Trigonal Sr2PtRh3 from first principles

Sr2PtRh3 was built from Sr2PtPd3 (R-3m; itself a constructed crystal) by replacing Pd by Rh.

Method
The geometry is from r2SCAN (our DFT code, 500 eV cutoff) under symmetry constraints. Values from the hybrid HSE06 (our DFT code) follow a separate relaxation.

Computing times, on virtual CPUs of a shared AMD EPYC server
Method | k-points | One run
r2SCAN (our DFT code) | 9×9×9 | 49 s on 1 CPU
OFR2 (VASP) | 9×9×9 | not given
r2SCAN+SOC (our DFT code) | 9×9×9 | 55 s on 2 CPUs
HSE06 (our DFT code) | 7×7×7 | 38 s on 6 CPUs
One run is the wall time to compute the 6-atom cell from scratch, at fixed geometry with those k-points, plus any analysis of its bands, orbitals and charges, which differs between methods.

The plasma energy is the unscreened one, from the bands' slopes on the Fermi surface, which was sampled on a fine grid of its own, and not on the k-mesh. It is not the plasmon's energy, which is shifted by transitions between bands. Among metals that have been measured, Drude fits to optical data mostly come within 10% of such values for simple and noble metals. They are up to about 40% lower for transition metals and their compounds, and lower still for strongly correlated ones. The mean over directions is a root mean square. Spin-orbit coupling can matter with Pt: in tests on metals with 5d elements, it lowered the plasma energy by 5% typically and 17% at most. The resistivity is only the part that phonons cause in a perfect, ordered crystal, by the Boltzmann equation with harmonic phonons and no thermal expansion. In tests, half of 74 compounds measured 1.1 to 2 times r2SCAN's value, or 1.2 to 2.1 times PBEsol's, in part from their defects. A quarter measured more, carbides often several times as much, and a few about a third less than was computed. Spin-orbit coupling is left out, and can matter with Pt: in tests with Ta, W, Re, Ir and Pt, leaving it out put the resistivity 4 to 36% low. The mean over directions is the inverse of the mean conductivity, and is near a polycrystal's value. HSE06 tends to make a metal's bands too wide and its moments too large, so a GGA is often nearer to measurement.

Properties
Formation energy (eV/atom): r2SCAN gives −0.482, HSE06 gives −0.498
Volume per atom (Å³): r2SCAN gives 19.14, HSE06 gives 19.00
Resistivity from phonons at 300 K (mean over directions), in μΩ cm: r2SCAN gives 28.9
Drude plasma energy (mean over directions), in eV: r2SCAN gives 4.41

It has no band gap in r2SCAN, and the states at the Fermi level are mainly Rh d. It has none in HSE06 either.

Stability
At 0 K, r2SCAN finds no imaginary vibration in a supercell of 48 atoms.

Structure
data_Sr2PtRh3
_symmetry_space_group_name_H-M 'R-3m'
_symmetry_Int_Tables_number 166
_cell_length_a 5.439
_cell_length_b 5.439
_cell_length_c 13.445
_cell_angle_alpha 90
_cell_angle_beta 90
_cell_angle_gamma 120
loop_
_atom_site_label
_atom_site_fract_x
_atom_site_fract_y
_atom_site_fract_z
Sr1 0 0 0.3757
Rh1 0 0.5 0.5
Pt1 0 0 0